Relaxed point defects in I3Cs5Te2Cd4As2 (P4/mmm)

Each is one defect in a periodic cell, named by the atoms that it adds and removes. Nearby atoms may have rearranged, and its site needn't be the most stable one. Unless it was free, the lattice is the bulk crystal's, which may come from another functional.

One Te vacancy (As10Cd20Cs25I15Te9, charge +2), relaxed in r2SCAN+rVV10:
79
Lattice="9.0742 4.5371 0 -4.5371 9.0742 0 4.5371 0 29.1415" pbc="T T T"
I 9.075 4.54 0.168
Cs 2.357 2.325 2.025
Cs -2.214 6.723 2.028
Cs 6.744 6.895 2.03
Cs 2.181 11.293 2.027
Cs 2.268 6.806 2.094
Te 0.06 4.354 4.443
Te 4.705 4.601 4.445
Te -0.176 9.013 4.446
Te 4.471 9.257 4.441
Cd 4.534 2.267 6.276
Cd 6.802 9.071 6.263
Cd 2.364 4.558 6.364
Cd 0.023 6.701 6.366
Cd 4.509 6.905 6.367
Cd 2.168 9.048 6.361
Cd 0.027 2.399 6.661
Cd 6.659 4.561 6.66
Cd -2.126 9.043 6.663
Cd 4.507 11.206 6.663
As 2.332 2.286 7.904
As 2.266 6.804 7.864
As 6.782 6.869 7.894
As 2.201 11.319 7.902
As 6.826 11.272 7.896
Cs 9.076 4.535 10.212
Cs 4.516 4.547 10.261
Cs 0.02 4.561 10.257
Cs 4.525 9.043 10.258
Cs 0.034 9.058 10.26
I 2.271 2.257 12.308
I 2.278 6.799 12.343
I 6.819 6.805 12.308
I 2.275 11.347 12.31
I 6.803 11.342 12.303
Cs 4.544 4.534 14.702
Cs 9.08 4.539 14.693
Cs 0 9.076 14.703
Cs 4.545 9.077 14.703
Cs 9.075 9.071 14.704
I 2.27 2.271 16.859
I 6.809 2.269 16.853
I 2.275 6.805 16.859
I 6.809 6.805 16.856
I 6.808 11.347 16.855
Cs 4.538 4.538 19.121
Cs 9.073 4.539 19.119
Cs 0.002 9.076 19.121
Cs 4.538 9.077 19.119
Cs 9.076 9.078 19.121
As 2.27 2.27 21.231
As 6.802 2.269 21.23
As 2.266 6.81 21.231
As 6.804 6.809 21.225
As 6.806 11.348 21.229
Cd 4.536 2.272 22.697
Cd 2.268 4.54 22.699
Cd 6.804 4.54 22.695
Cd 11.34 4.54 22.703
Cd 4.536 6.808 22.689
Cd 9.072 6.809 22.688
Cd 2.267 9.077 22.702
Cd 6.803 9.077 22.696
Cd 4.536 11.347 22.691
Cd 9.073 11.346 22.695
Te 9.069 4.541 24.65
Te 4.535 9.078 24.649
Te 9.072 9.078 24.649
Te 4.537 4.542 24.651
Te -0.002 9.077 24.664
Cs 6.803 2.263 26.75
Cs 2.259 6.808 26.747
Cs 6.804 6.81 26.738
Cs 11.349 6.81 26.748
Cs 6.805 11.354 26.747
I 4.567 4.524 29.1
I 9.088 4.569 29.096
I 4.523 9.047 29.094
I 9.045 9.091 29.1

One Te vacancy (As10Cd20Cs25I15Te9, charge -2), relaxed in r2SCAN+rVV10:
79
Lattice="9.0742 4.5371 0 -4.5371 9.0742 0 4.5371 0 29.1415" pbc="T T T"
I -0.009 4.537 0.013
I 4.538 4.536 0.004
I -0.002 9.077 0.014
I 4.544 9.076 0.004
I 9.076 4.535 0.136
Cs 2.254 2.262 2.41
Cs -2.267 6.84 2.418
Cs 2.27 6.806 2.356
Cs 6.799 6.775 2.418
Cs 2.28 11.351 2.408
Te 4.536 9.063 4.449
Te -0.002 4.549 4.453
Te 4.511 4.498 4.491
Te 0.025 9.118 4.491
Cd 0.071 2.042 6.135
Cd 7.04 4.426 6.125
Cd -2.506 9.189 6.124
Cd 4.466 11.578 6.125
Cd 4.559 6.728 6.403
Cd -0.025 6.886 6.404
Cd 6.803 9.076 6.413
Cd 2.196 4.495 6.463
Cd 2.34 9.123 6.462
Cd 4.536 2.27 6.578
As 6.894 6.73 7.717
As 6.714 11.421 7.716
As 2.268 6.809 7.851
As 2.27 2.315 7.975
As 2.265 11.302 7.973
Cs -0.009 4.536 9.885
Cs 4.6 4.548 9.929
Cs 9.074 4.54 9.877
Cs -0.061 9.068 9.926
Cs 4.547 9.081 9.884
I 2.261 2.273 12.337
I 2.271 6.803 12.297
I 6.818 6.82 12.293
I 2.278 11.348 12.332
I 6.797 11.331 12.287
Cs 0.003 4.544 14.534
Cs 4.538 4.542 14.536
Cs 9.076 4.541 14.544
Cs -0.001 9.071 14.538
Cs 4.538 9.071 14.538
I 2.267 6.801 16.847
I 6.807 6.807 16.845
I 6.802 11.345 16.848
I 2.269 2.272 16.861
I 6.802 2.264 16.856
Cs 4.537 9.075 19.15
Cs 4.539 4.539 19.152
Cs 9.072 4.538 19.15
Cs -0.001 9.073 19.151
Cs 9.074 9.075 19.152
As 2.27 2.267 21.262
As 6.803 2.267 21.26
As 2.268 6.808 21.261
As 6.806 6.806 21.259
As 6.806 11.344 21.259
Cd 2.27 4.538 22.7
Cd 6.805 4.537 22.7
Cd 11.342 4.536 22.704
Cd 2.266 9.075 22.705
Cd 6.804 9.075 22.701
Cd 4.537 2.268 22.758
Cd 4.538 6.806 22.753
Cd 9.075 6.805 22.754
Cd 4.536 11.343 22.751
Cd 9.074 11.344 22.754
Te 4.537 4.538 24.679
Te 9.073 4.535 24.677
Te -0.004 9.074 24.69
Te 4.534 9.076 24.677
Te 9.074 9.077 24.674
Cs 6.798 2.266 26.918
Cs 2.267 6.812 26.909
Cs 6.804 6.807 26.901
Cs 11.344 6.802 26.907
Cs 6.81 11.343 26.917

One Te vacancy (As10Cd20Cs25I15Te9, charge -1, atomic moments summing to 0.4 μB), relaxed in r2SCAN+rVV10:
79
Lattice="9.0742 4.5371 0 -4.5371 9.0742 0 4.5371 0 29.1415" pbc="T T T"
I -0.016 4.536 0.009
I 4.532 4.532 -0.001
I 0.002 9.082 0.01
I 4.551 9.075 -0.002
I 9.079 4.537 0.101
Cs 2.26 2.259 2.413
Cs -2.271 6.825 2.399
Cs 2.267 6.81 2.353
Cs 6.805 6.788 2.396
Cs 2.276 11.354 2.414
Te -0.003 4.528 4.458
Te 4.524 4.51 4.479
Te 0.01 9.111 4.48
Te 4.539 9.082 4.459
Cd 7.056 4.454 6.144
Cd -2.518 9.162 6.147
Cd 0.054 2.042 6.179
Cd 4.483 11.573 6.178
Cd 4.562 6.73 6.427
Cd -0.027 6.884 6.424
Cd 6.806 9.075 6.443
Cd 4.537 2.272 6.543
Cd 2.201 4.504 6.459
Cd 2.335 9.112 6.461
As 6.88 6.736 7.764
As 6.731 11.415 7.765
As 2.266 2.297 7.946
As 2.266 6.808 7.867
As 2.271 11.32 7.945
Cs -0.007 4.533 9.92
Cs 4.575 4.536 9.944
Cs 9.075 4.539 9.925
Cs -0.034 9.078 9.941
Cs 4.543 9.079 9.92
I 2.268 2.278 12.334
I 2.27 6.811 12.301
I 6.815 6.813 12.309
I 2.273 11.344 12.33
I 6.8 11.332 12.305
Cs 0.006 4.541 14.518
Cs 4.538 4.539 14.515
Cs 9.078 4.539 14.518
Cs 0 9.072 14.513
Cs 4.533 9.073 14.52
I 2.269 2.27 16.847
I 6.803 2.269 16.838
I 2.262 6.801 16.836
I 6.811 6.807 16.84
I 6.802 11.344 16.844
Cs 4.537 4.538 19.094
Cs 9.072 4.539 19.093
Cs 0 9.075 19.095
Cs 4.537 9.075 19.09
Cs 9.074 9.075 19.095
As 6.803 2.268 21.249
As 6.805 6.805 21.246
As 6.806 11.346 21.246
As 2.27 2.268 21.25
As 2.266 6.809 21.25
Cd 4.536 2.271 22.739
Cd 2.269 4.538 22.72
Cd 6.803 4.537 22.72
Cd 11.339 4.537 22.724
Cd 4.537 6.805 22.735
Cd 9.074 6.805 22.733
Cd 2.267 9.076 22.724
Cd 6.804 9.075 22.717
Cd 4.537 11.344 22.732
Cd 9.072 11.344 22.735
Te 4.535 4.539 24.687
Te 9.069 4.534 24.682
Te -0.005 9.076 24.689
Te 4.537 9.077 24.681
Te 9.073 9.075 24.679
Cs 2.266 6.812 26.946
Cs 6.803 6.809 26.933
Cs 11.345 6.801 26.946
Cs 6.807 11.348 26.948
Cs 6.8 2.263 26.95

One Te vacancy (As10Cd20Cs25I15Te9, charge +1, atomic moments summing to 0.4 μB), relaxed in r2SCAN+rVV10:
79
Lattice="9.0742 4.5371 0 -4.5371 9.0742 0 4.5371 0 29.1415" pbc="T T T"
I 9.075 4.538 0.173
Cs 2.335 2.319 2.175
Cs -2.218 6.743 2.173
Cs 6.745 6.87 2.171
Cs 2.205 11.296 2.177
Cs 2.27 6.804 2.251
Te 0.028 4.381 4.488
Te 4.687 4.564 4.497
Te -0.145 9.044 4.499
Te 4.509 9.223 4.489
Cd 0.007 2.152 6.448
Cd 4.538 2.266 6.423
Cd 2.272 4.531 6.427
Cd 6.93 4.536 6.449
Cd -0.005 6.796 6.43
Cd 4.541 6.807 6.431
Cd -2.395 9.068 6.448
Cd 2.266 9.076 6.43
Cd 6.805 9.071 6.409
Cd 4.531 11.459 6.445
As 2.276 2.263 7.896
As 2.269 6.803 7.884
As 6.813 6.812 7.89
As 2.262 11.344 7.897
As 6.798 11.331 7.891
Cs 0.015 4.54 10.106
Cs 4.543 4.543 10.114
Cs 9.075 4.537 10.113
Cs 0.003 9.067 10.112
Cs 4.527 9.071 10.106
I 2.278 2.267 12.306
I 2.274 6.804 12.308
I 6.805 6.814 12.303
I 2.271 11.344 12.308
I 6.804 11.339 12.301
Cs 4.54 4.54 14.612
Cs 9.079 4.541 14.612
Cs 0.001 9.073 14.612
Cs 4.541 9.075 14.611
Cs 9.077 9.077 14.612
I 2.268 2.271 16.838
I 6.807 2.268 16.835
I 2.269 6.808 16.834
I 6.809 6.809 16.831
I 6.809 11.344 16.834
Cs 4.538 4.538 19.108
Cs 9.072 4.539 19.108
Cs 0.001 9.077 19.108
Cs 4.537 9.078 19.106
Cs 9.075 9.078 19.108
As 2.269 2.27 21.237
As 6.803 2.27 21.236
As 2.266 6.809 21.236
As 6.804 6.807 21.233
As 6.806 11.347 21.235
Cd 4.536 2.272 22.708
Cd 2.267 4.54 22.709
Cd 6.803 4.54 22.708
Cd 11.34 4.54 22.712
Cd 4.536 6.807 22.702
Cd 9.072 6.808 22.701
Cd 2.267 9.077 22.711
Cd 6.804 9.076 22.707
Cd 4.536 11.346 22.703
Cd 9.073 11.345 22.705
Te 4.535 4.542 24.666
Te 9.072 4.539 24.663
Te -0.002 9.077 24.672
Te 4.536 9.076 24.661
Te 9.072 9.076 24.661
Cs 6.801 2.262 26.834
Cs 2.263 6.812 26.831
Cs 6.803 6.808 26.829
Cs 11.345 6.806 26.831
Cs 6.806 11.352 26.832
I 4.553 4.536 29.123
I 9.075 4.559 29.118
I 4.532 9.055 29.123
I 9.053 9.078 29.118
